Relaxed structures from a DFT study of an O vacancy near the interface of amorphous Al2O3 on ZnO(11-20)

They can include metastable forms and reference structures, such as a clean host or a free molecule. Learned potentials proposed many of the starting structures, and made any amorphous part.

A reaction's end (Al50HO138Zn64, charge +1), relaxed in r2SCAN:
253
Lattice="11.2082 0 0 0 10.4233 0 0 0 24.4161" pbc="T T T"
Zn 7.536 2.717 0.259
O 3.935 7.181 0.52
O 9.666 1.758 0.591
Zn 3.824 5.18 0.633
O 7.559 10.075 0.604
Zn 9.55 10.224 0.605
O 7.552 4.632 0.698
O 3.774 2.097 0.847
Zn 1.856 2.641 0.808
O 1.859 4.648 0.772
Zn 1.989 7.934 0.796
Zn 7.626 7.961 0.837
O 1.988 9.834 0.819
Zn 3.734 0.091 0.939
O 9.466 7.314 0.851
Zn 9.303 5.281 0.96
O 6.714 2.104 2.193
Zn 6.72 0.149 2.311
Zn 10.334 2.538 2.265
O 4.723 4.663 2.3
Zn 6.632 5.216 2.254
Zn 4.817 7.822 2.264
O 4.869 9.812 2.342
Zn 1.026 0 2.365
O 1.028 1.988 2.406
Zn 4.87 2.696 2.403
O 10.399 4.537 2.384
O 1.116 7.194 2.444
O 6.672 7.215 2.362
Zn 10.474 7.838 2.448
O 10.376 9.792 2.355
Zn 1.028 5.241 2.493
O 9.462 1.976 3.94
Zn 7.601 2.635 3.859
O 7.572 4.607 3.927
O 3.898 7.216 3.911
O 7.602 9.8 3.904
O 3.892 1.977 3.953
Zn 2.014 2.581 4.004
O 2.014 4.562 4.029
Zn 3.863 5.239 3.966
Zn 9.447 5.179 4.007
O 9.475 7.16 4.006
Zn 2.035 7.848 4.04
Zn 7.609 7.815 3.973
O 2.016 9.818 3.998
Zn 3.892 10.415 3.959
Zn 9.466 10.422 3.971
O 6.695 1.963 5.512
Zn 6.694 10.406 5.54
O 1.079 1.958 5.628
Zn 4.827 2.591 5.57
Zn 10.415 2.57 5.553
O 10.417 4.548 5.603
O 4.803 4.571 5.572
Zn 1.073 5.182 5.644
Zn 6.675 5.195 5.555
O 1.087 7.162 5.635
O 6.686 7.172 5.598
Zn 4.824 7.8 5.553
Zn 10.423 7.787 5.604
O 4.828 9.775 5.564
O 10.413 9.767 5.585
Zn 1.07 10.403 5.608
Zn 7.636 2.552 7.128
O 3.893 1.94 7.182
O 9.504 1.923 7.196
Zn 2.024 2.563 7.243
O 7.622 4.53 7.163
Zn 3.879 5.172 7.196
Zn 9.492 5.15 7.227
O 3.894 7.149 7.179
O 9.493 7.129 7.221
Zn 2.026 7.775 7.247
Zn 7.628 7.768 7.209
O 7.63 9.744 7.152
O 2.016 9.754 7.218
Zn 3.883 10.384 7.167
Zn 9.494 10.365 7.221
O 2.015 4.541 7.258
O 6.717 1.902 8.768
Zn 10.453 2.508 8.801
Zn 4.852 2.55 8.778
O 4.811 4.53 8.828
O 10.434 4.487 8.844
Zn 6.683 5.139 8.762
Zn 4.836 7.76 8.788
Zn 10.456 7.754 8.803
O 4.835 9.733 8.769
O 10.435 9.728 8.846
Zn 6.707 10.342 8.776
Zn 1.083 10.38 8.827
O 1.125 1.937 8.903
Zn 1.092 5.128 8.887
O 1.108 7.112 8.88
O 6.702 7.114 8.852
Zn 7.699 2.487 10.336
O 7.679 9.662 10.345
Zn 3.866 10.368 10.346
O 3.939 1.927 10.402
O 7.643 4.471 10.352
Zn 3.856 5.13 10.429
O 3.912 7.107 10.409
O 9.54 7.067 10.413
Zn 7.672 7.697 10.441
O 2.008 9.727 10.423
O 9.56 1.827 10.452
Zn 2.072 2.526 10.537
O 1.984 4.521 10.545
Zn 9.514 5.087 10.455
Zn 2.054 7.761 10.462
Zn 9.552 10.245 10.535
O 4.891 9.731 11.908
O 6.756 1.783 12.003
Zn 10.617 2.394 11.981
Zn 6.718 5.056 11.975
Zn 4.818 7.741 12.032
Zn 6.782 10.177 12.025
Zn 4.838 2.474 12.061
O 10.477 4.375 12.133
O 4.834 4.487 12.089
Zn 10.462 7.586 12.062
O 1.264 1.806 12.248
O 6.661 7.039 12.217
O 1.206 7.159 12.25
O 10.495 9.581 12.195
Zn 1.184 10.242 12.168
Zn 1.132 5.113 12.259
O 9.136 6.505 13.137
O 7.89 4.066 13.19
O 8.055 9.226 13.165
O 2.65 9.404 13.225
O 3.709 1.615 13.402
Al 7.693 2.361 13.386
O 3.754 6.773 13.407
O 9.33 1.657 13.467
O 2.405 4.203 13.475
Al 9.44 4.837 13.533
Al 4.14 10.323 13.496
Al 3.989 5.019 13.619
Al 7.763 7.54 13.551
Al 2.293 7.746 13.608
Al 2.161 2.407 13.872
Al 9.613 9.788 13.884
O 0.464 2.982 14.448
O 5.528 9.96 14.444
O 11.149 0.145 14.547
Al 10.528 1.751 14.789
O 6.814 1.956 14.835
O 4.924 4.187 14.848
O 10.03 8.247 14.792
Al 0.067 6.939 15.106
O 1.441 8.116 15.168
Al 1.333 4.435 15.324
O 9.458 4.401 15.331
O 7.544 7.313 15.321
Al 6.797 0.218 15.37
O 8.578 10.284 15.471
O 2.369 0.461 15.682
O 2.811 5.567 15.733
Al 1.031 9.806 15.728
O 2.517 3.013 15.767
H 9.575 5.289 15.761
Al 6.169 3.205 15.944
Al 9.025 7.82 16.222
Al 3.817 4.152 16.285
O 6.843 4.855 16.269
O 5.003 7.717 16.347
O 10.008 1.855 16.45
Al 6.331 6.535 16.444
O 10.303 6.606 16.611
Al 3.173 1.514 16.861
O 4.662 2.662 16.921
Al 10.045 3.542 16.892
O 0.416 4.362 16.925
Al 3.475 6.754 17.011
O 6.364 0.075 17.062
Al 9.409 0.147 17.074
O 11.089 9.776 17.197
O 7.284 2.756 17.353
O 4.563 5.37 17.507
Al 5.048 9.128 17.633
O 8.725 8.789 17.651
O 3.922 0.052 17.809
O 1.751 6.827 17.751
Al 7.42 4.573 17.93
Al 0.21 5.934 18.024
O 7.217 6.579 18.015
Al 7.026 1.275 18.233
O 9.198 4.446 18.172
O 2.169 1.62 18.436
O 3.904 7.902 18.435
O 8.691 0.759 18.593
O 2.787 4.167 18.897
Al 7.608 8.089 18.87
Al 11.121 9.059 18.859
Al 1.336 3.072 19.107
Al 4.512 4.515 19.084
O 10.688 7.333 19.115
O 6.168 9.12 19.139
Al 2.854 0.157 19.191
O 10.846 2.425 19.244
Al 2.382 7.674 19.172
O 6.268 4.168 19.257
O 1.647 9.268 19.289
O 0.395 4.78 19.443
Al 9.971 3.985 19.772
O 6.309 1.482 19.923
Al 9.708 1.288 20.066
O 10.399 9.98 20.179
O 8.665 2.791 20.315
Al 6.988 3.143 20.55
O 2.182 6.661 20.507
O 8.168 7.756 20.497
Al 5.749 10.264 20.455
O 3.94 10.316 20.643
Al 2.311 4.822 20.7
Al 9.806 6.987 20.656
O 4.182 4.744 20.82
O 1.723 3.048 20.884
O 9.478 5.259 20.927
O 6.883 4.398 21.824
O 11.042 7.68 21.767
O 6.658 9.665 21.845
O 10.185 1.213 21.947
O 1.398 0.165 22.023
Al 10.891 9.942 21.956
Al 5.29 5.097 22.133
O 5.466 6.858 22.149
Al 7.108 7.804 22.127
Al 1.646 1.972 22.222
Al 1.608 7.122 22.162
Al 3.155 10.129 22.336
O 1.816 5.293 22.386
Al 8.656 4.964 22.536
O 2.945 8.291 22.534
O 3.312 1.595 22.709
O 8.489 6.82 22.789
O 8.793 3.309 23.103
Al 10.129 2.279 23.376
Al 4.582 7.938 23.417
O 10.157 9.257 23.441
O 0.684 2.759 23.524
O 4.628 4.188 23.525
O 6.131 1.592 23.629
O 10.297 5.343 23.616
Al 10.218 7.397 23.568
O 4.521 9.829 23.578
Al 6.365 10.181 23.616
Al 4.557 2.41 23.679
Al 0.839 5.124 23.802
O 6.391 8.264 23.817
O 0.869 7.023 23.924

A reaction's end (Al50HO138Zn64, charge +1), relaxed in r2SCAN:
253
Lattice="11.2082 0 0 0 10.4233 0 0 0 24.4161" pbc="T T T"
Zn 7.532 2.715 0.257
O 3.939 7.178 0.52
O 9.669 1.752 0.596
Zn 3.827 5.178 0.626
O 7.563 10.069 0.605
Zn 9.553 10.218 0.604
O 7.549 4.621 0.71
Zn 1.86 2.634 0.805
O 1.867 4.638 0.77
Zn 1.99 7.929 0.792
Zn 7.631 7.952 0.834
O 1.994 9.828 0.82
Zn 3.74 0.088 0.939
O 3.778 2.095 0.851
Zn 9.304 5.264 0.943
O 9.467 7.296 0.852
O 6.715 2.095 2.195
Zn 6.723 0.141 2.31
Zn 10.336 2.534 2.264
O 4.723 4.661 2.296
Zn 6.631 5.217 2.257
Zn 4.818 7.818 2.263
O 4.871 9.806 2.344
O 1.029 1.979 2.399
Zn 4.876 2.694 2.401
O 10.402 4.531 2.379
O 1.117 7.19 2.447
O 6.674 7.214 2.364
Zn 10.473 7.827 2.445
O 10.378 9.783 2.358
Zn 1.026 10.414 2.362
Zn 1.029 5.238 2.481
O 3.893 1.971 3.948
O 9.464 1.969 3.937
Zn 7.605 2.63 3.852
O 7.578 4.602 3.923
O 3.9 7.213 3.915
O 7.605 9.795 3.906
Zn 2.017 2.575 3.989
O 2.016 4.556 4.018
Zn 3.862 5.237 3.957
Zn 9.45 5.175 3.998
O 9.478 7.156 4.014
Zn 2.035 7.843 4.04
Zn 7.613 7.812 3.973
O 2.019 9.812 3.997
Zn 3.894 10.41 3.958
Zn 9.47 10.414 3.971
O 6.698 1.958 5.506
Zn 10.418 2.565 5.545
Zn 6.676 5.194 5.542
Zn 6.697 10.401 5.54
O 1.079 1.95 5.61
Zn 4.833 2.587 5.558
O 10.42 4.544 5.6
O 4.807 4.568 5.562
Zn 1.073 5.179 5.624
O 1.088 7.158 5.642
O 6.688 7.17 5.602
Zn 4.825 7.796 5.556
Zn 10.423 7.782 5.612
O 4.831 9.77 5.566
O 10.414 9.761 5.591
Zn 1.071 10.396 5.604
Zn 7.642 2.547 7.117
O 7.629 4.526 7.143
O 3.896 1.936 7.17
O 9.507 1.917 7.187
Zn 2.029 2.556 7.214
O 2.02 4.535 7.235
Zn 9.495 5.147 7.22
Zn 3.882 5.17 7.18
O 3.895 7.146 7.188
O 9.498 7.127 7.239
Zn 7.632 7.769 7.21
O 2.02 9.746 7.214
O 7.633 9.742 7.154
Zn 3.887 10.379 7.166
Zn 9.498 10.36 7.227
Zn 2.027 7.77 7.253
Zn 6.69 5.145 8.731
O 6.725 1.9 8.756
Zn 4.865 2.547 8.755
Zn 10.453 2.506 8.788
O 4.821 4.529 8.809
O 10.435 4.488 8.844
Zn 1.087 5.13 8.845
Zn 10.451 7.745 8.828
Zn 4.838 7.759 8.795
O 4.84 9.73 8.769
Zn 6.712 10.341 8.78
Zn 1.082 10.361 8.821
O 1.12 1.919 8.862
O 1.11 7.111 8.901
O 6.707 7.118 8.861
O 10.432 9.718 8.859
Zn 7.698 2.49 10.33
O 7.649 4.476 10.312
O 9.563 1.834 10.437
O 3.951 1.917 10.374
Zn 3.868 5.136 10.402
O 3.924 7.112 10.434
Zn 7.682 7.709 10.445
O 2.011 9.708 10.418
O 7.686 9.668 10.35
Zn 3.874 10.355 10.352
Zn 2.088 2.509 10.463
O 2.003 4.505 10.483
Zn 9.52 5.076 10.463
O 9.547 7.058 10.459
Zn 2.061 7.748 10.483
Zn 9.557 10.252 10.551
Zn 6.684 5.09 11.902
O 4.9 9.726 11.913
O 6.741 1.779 11.979
Zn 10.607 2.377 11.983
Zn 4.851 2.484 12.025
Zn 6.791 10.176 12.044
O 4.816 4.503 12.071
Zn 10.453 7.616 12.097
Zn 4.862 7.744 12.052
O 1.276 1.82 12.166
O 10.474 4.374 12.152
Zn 1.15 5.053 12.163
O 6.724 7.051 12.235
O 10.511 9.598 12.217
Zn 1.177 10.258 12.151
O 1.188 7.101 12.314
O 7.807 4.081 13.095
O 8.077 9.247 13.173
O 2.648 9.425 13.198
O 9.231 6.488 13.286
O 3.717 1.626 13.363
O 9.281 1.592 13.406
Al 7.666 2.377 13.369
O 3.763 6.798 13.419
O 2.412 4.227 13.457
Al 9.362 4.758 13.546
Al 4.142 10.335 13.502
Al 3.995 5.039 13.613
Al 7.827 7.557 13.586
Al 2.304 7.776 13.599
Al 2.164 2.4 13.765
Al 9.585 9.945 13.913
O 0.579 2.947 14.41
O 5.529 9.977 14.446
H 0.422 5.72 14.467
O 11.094 0.311 14.591
O 6.774 1.982 14.811
Al 10.387 1.996 14.817
O 9.958 8.361 14.844
O 4.928 4.226 14.853
O 9.533 3.842 15.038
O 1.389 8.165 15.114
Al 11.177 7.13 15.201
O 7.505 7.348 15.334
Al 6.776 0.256 15.392
Al 1.389 4.321 15.377
O 8.551 10.396 15.503
O 2.43 0.437 15.676
O 2.772 5.558 15.731
Al 0.995 9.919 15.708
O 2.557 3.003 15.826
Al 6.19 3.224 15.945
Al 3.839 4.163 16.295
O 6.883 4.872 16.25
O 4.971 7.726 16.343
Al 8.961 7.818 16.276
Al 6.301 6.537 16.442
O 10.094 1.895 16.564
O 10.294 6.662 16.629
Al 9.96 3.655 16.75
O 0.356 4.443 16.827
Al 3.194 1.516 16.872
O 4.698 2.682 16.936
Al 3.457 6.763 17.012
O 6.336 0.09 17.078
Al 9.451 0.235 17.078
O 11.099 9.793 17.201
O 7.304 2.765 17.343
O 4.58 5.391 17.487
Al 5.033 9.133 17.645
O 1.734 6.847 17.73
O 8.721 8.817 17.681
O 3.918 0.058 17.834
Al 7.434 4.592 17.924
Al 0.187 5.943 18
O 7.215 6.604 18.001
O 9.204 4.468 18.144
Al 7.031 1.287 18.235
O 2.174 1.63 18.444
O 3.888 7.897 18.443
O 8.687 0.765 18.614
O 2.801 4.181 18.891
Al 7.601 8.109 18.881
Al 11.099 9.067 18.857
Al 1.344 3.069 19.142
Al 4.526 4.524 19.069
O 10.692 7.334 19.122
Al 2.838 0.161 19.204
O 6.279 4.185 19.241
Al 2.357 7.679 19.168
O 6.152 9.121 19.15
O 1.631 9.273 19.301
O 10.885 2.396 19.377
O 0.393 4.758 19.378
Al 9.979 3.964 19.742
O 6.296 1.495 19.921
Al 9.694 1.28 20.098
O 10.383 9.965 20.199
O 8.654 2.799 20.304
Al 6.982 3.151 20.537
O 2.173 6.656 20.501
O 8.164 7.747 20.501
Al 5.739 10.275 20.458
Al 2.358 4.83 20.71
Al 9.809 6.982 20.654
O 3.93 10.322 20.654
O 4.212 4.755 20.81
O 1.78 3.073 20.902
O 9.498 5.248 20.909
O 6.892 4.402 21.816
O 11.043 7.662 21.774
O 6.655 9.668 21.844
O 1.39 0.179 22.029
O 10.145 1.188 21.979
Al 10.883 9.938 21.967
Al 5.305 5.1 22.135
Al 7.112 7.801 22.125
Al 1.654 1.983 22.225
O 5.467 6.86 22.152
Al 1.609 7.118 22.163
Al 3.149 10.13 22.342
O 1.851 5.298 22.395
Al 8.667 4.956 22.511
O 2.942 8.292 22.536
O 3.312 1.591 22.724
O 8.492 6.807 22.785
O 8.791 3.313 23.112
Al 10.122 2.277 23.382
Al 4.584 7.938 23.416
O 0.679 2.773 23.516
O 4.636 4.184 23.521
O 10.166 9.239 23.454
O 6.133 1.588 23.633
O 10.307 5.335 23.605
Al 10.224 7.381 23.568
O 4.523 9.825 23.581
Al 6.369 10.178 23.615
Al 4.562 2.407 23.682
Al 0.849 5.107 23.793
O 6.398 8.262 23.816
O 0.874 7.011 23.929

A reaction's end (Al50HO138Zn64, charge +1), relaxed in r2SCAN:
253
Lattice="11.2082 0 0 0 10.4233 0 0 0 24.4161" pbc="T T T"
Zn 7.54 2.711 0.259
O 3.942 7.174 0.514
O 9.674 1.747 0.601
Zn 3.829 5.172 0.629
O 7.565 10.067 0.605
Zn 9.557 10.214 0.606
O 7.554 4.619 0.709
O 3.777 2.089 0.844
Zn 1.858 2.627 0.808
O 1.866 4.634 0.778
Zn 1.996 7.926 0.8
Zn 7.635 7.951 0.836
O 1.993 9.824 0.827
Zn 3.74 0.082 0.926
O 9.47 7.295 0.853
Zn 9.308 5.262 0.952
O 6.714 2.096 2.197
Zn 6.722 0.142 2.307
Zn 10.337 2.532 2.271
O 4.722 4.658 2.301
Zn 6.631 5.212 2.256
Zn 4.818 7.817 2.259
O 4.87 9.807 2.337
O 1.032 1.981 2.41
Zn 4.871 2.69 2.4
O 10.401 4.529 2.389
O 1.117 7.185 2.448
O 6.673 7.21 2.36
Zn 10.475 7.826 2.447
O 10.379 9.782 2.361
Zn 1.027 10.416 2.368
Zn 1.03 5.232 2.493
O 9.463 1.971 3.946
Zn 7.602 2.632 3.857
O 7.572 4.604 3.929
O 3.895 7.212 3.906
O 7.602 9.797 3.904
O 3.892 1.974 3.952
Zn 2.014 2.578 4.006
O 2.011 4.558 4.037
Zn 3.859 5.236 3.963
Zn 9.447 5.174 4.006
O 9.473 7.156 4.01
Zn 2.032 7.844 4.042
Zn 7.608 7.812 3.969
O 2.017 9.813 4.002
Zn 3.892 10.412 3.95
Zn 9.467 10.417 3.971
O 6.694 1.964 5.513
Zn 6.668 5.195 5.547
Zn 4.817 7.8 5.546
Zn 6.691 10.408 5.534
O 1.079 1.958 5.633
Zn 4.826 2.591 5.567
Zn 10.415 2.569 5.557
O 10.413 4.547 5.609
O 4.797 4.572 5.575
Zn 1.069 5.179 5.649
O 1.081 7.159 5.638
O 6.679 7.172 5.594
Zn 10.419 7.786 5.604
O 4.826 9.775 5.56
O 10.412 9.766 5.59
Zn 1.069 10.404 5.607
Zn 7.636 2.555 7.127
O 7.631 9.75 7.147
O 3.891 1.943 7.181
O 9.505 1.926 7.204
Zn 2.022 2.565 7.249
O 7.614 4.533 7.155
Zn 9.483 5.149 7.229
Zn 3.869 5.173 7.195
O 9.482 7.13 7.224
O 3.883 7.151 7.171
Zn 2.015 7.776 7.248
Zn 7.62 7.777 7.197
O 2.013 9.754 7.218
Zn 3.879 10.388 7.157
Zn 9.495 10.37 7.222
O 2.005 4.544 7.272
Zn 6.666 5.15 8.742
O 6.717 1.912 8.769
Zn 10.457 2.522 8.805
Zn 4.85 2.556 8.776
O 4.797 4.536 8.832
O 6.7 7.126 8.848
Zn 4.833 7.767 8.769
Zn 10.435 7.751 8.798
O 4.837 9.739 8.758
Zn 1.082 10.386 8.824
Zn 6.704 10.355 8.765
O 1.125 1.941 8.909
O 10.421 4.501 8.853
Zn 1.082 5.126 8.905
O 1.086 7.113 8.883
O 10.432 9.726 8.855
Zn 7.694 2.508 10.34
O 7.628 4.493 10.328
O 7.692 9.681 10.333
Zn 3.868 10.383 10.331
O 3.933 1.937 10.395
Zn 3.821 5.117 10.431
O 3.908 7.095 10.38
O 9.519 7.051 10.445
Zn 7.66 7.723 10.431
Zn 2.067 7.754 10.445
O 2.019 9.715 10.406
O 9.568 1.875 10.467
Zn 9.511 5.053 10.484
Zn 9.551 10.307 10.523
Zn 2.062 2.53 10.56
O 1.948 4.527 10.578
Zn 6.649 5.059 11.921
Zn 10.577 7.703 11.891
O 4.913 9.725 11.876
O 6.733 1.805 11.992
Zn 10.643 2.384 12.03
Zn 4.769 7.743 12.005
Zn 6.796 10.217 12.004
Zn 4.813 2.496 12.062
O 4.786 4.502 12.098
Zn 1.213 10.259 12.149
O 1.286 1.785 12.244
O 10.435 4.393 12.182
O 6.625 7.047 12.2
O 1.216 7.164 12.245
O 10.506 9.63 12.185
Zn 1.123 5.079 12.336
O 7.815 4.105 13.128
O 8.058 9.233 13.15
O 2.679 9.409 13.204
O 9.066 6.528 13.297
O 3.762 1.597 13.416
O 9.262 1.569 13.417
Al 7.668 2.391 13.383
O 3.741 6.785 13.405
O 2.412 4.165 13.534
Al 4.186 10.307 13.468
Al 9.385 4.755 13.614
Al 7.581 7.612 13.579
Al 2.285 7.767 13.621
Al 3.966 5.028 13.658
H 9.602 7.174 13.936
Al 9.587 9.905 13.87
Al 2.191 2.26 14.013
O 5.571 9.911 14.42
O 0.557 2.904 14.458
O 11.049 0.259 14.595
O 10.034 8.204 14.728
O 6.794 1.953 14.83
Al 10.363 1.96 14.829
O 4.949 4.212 14.868
O 9.496 3.8 15.08
Al 0.176 6.95 15.243
O 1.457 8.219 15.185
Al 1.362 4.396 15.299
O 7.519 7.366 15.348
Al 6.794 0.222 15.385
O 2.323 0.64 15.535
O 8.567 10.271 15.501
O 2.845 5.6 15.719
Al 0.996 9.933 15.697
O 2.548 3.064 15.857
Al 6.195 3.216 15.95
Al 9.034 7.827 16.246
Al 3.851 4.187 16.314
O 6.898 4.868 16.262
O 5.006 7.727 16.354
Al 6.325 6.531 16.476
O 10.066 1.849 16.574
O 10.347 6.691 16.66
Al 9.993 3.618 16.774
O 0.377 4.424 16.846
Al 3.173 1.561 16.854
O 4.694 2.68 16.941
Al 3.483 6.773 17.015
O 6.332 0.094 17.07
Al 9.448 0.195 17.09
O 11.11 9.777 17.195
O 7.304 2.759 17.353
O 4.603 5.401 17.514
Al 5.041 9.135 17.627
O 3.845 0.016 17.709
O 1.757 6.815 17.741
O 8.752 8.794 17.679
Al 7.45 4.578 17.934
Al 0.201 5.923 18.019
O 7.228 6.587 18.029
Al 7.036 1.282 18.239
O 9.222 4.45 18.154
O 2.179 1.621 18.431
O 3.896 7.914 18.444
O 8.682 0.74 18.623
O 2.816 4.165 18.893
Al 7.616 8.102 18.879
Al 11.104 9.044 18.855
Al 1.352 3.061 19.137
Al 4.538 4.518 19.084
O 10.709 7.317 19.143
O 6.165 9.127 19.133
Al 2.843 0.135 19.156
Al 2.367 7.665 19.17
O 6.291 4.176 19.254
O 1.634 9.258 19.291
O 10.889 2.386 19.364
O 0.41 4.746 19.404
Al 9.989 3.954 19.754
O 6.299 1.488 19.922
Al 9.703 1.266 20.097
O 10.395 9.954 20.194
O 8.663 2.784 20.31
Al 6.993 3.142 20.546
O 2.187 6.647 20.505
O 8.172 7.75 20.504
Al 5.753 10.267 20.454
O 3.939 10.312 20.61
Al 2.354 4.817 20.711
Al 9.813 6.974 20.666
O 4.214 4.745 20.821
O 1.784 3.057 20.9
O 9.502 5.239 20.917
O 6.9 4.391 21.827
O 11.051 7.662 21.781
O 6.661 9.662 21.841
O 1.401 0.163 22.023
O 10.155 1.176 21.976
Al 10.894 9.924 21.965
Al 5.311 5.092 22.141
Al 7.12 7.795 22.126
Al 1.665 1.966 22.222
O 5.477 6.852 22.151
Al 1.618 7.113 22.162
Al 3.162 10.121 22.316
O 1.847 5.289 22.396
Al 8.676 4.949 22.521
O 2.954 8.286 22.523
O 3.33 1.578 22.705
O 8.503 6.803 22.783
O 8.806 3.304 23.115
Al 10.134 2.262 23.384
Al 4.59 7.932 23.411
O 0.692 2.742 23.52
O 4.64 4.178 23.526
O 10.172 9.237 23.456
O 6.14 1.584 23.633
O 10.313 5.333 23.615
Al 10.231 7.381 23.573
O 4.529 9.82 23.568
Al 6.374 10.173 23.613
Al 4.566 2.4 23.678
Al 0.856 5.117 23.803
O 6.404 8.259 23.814
O 0.884 7.012 23.931
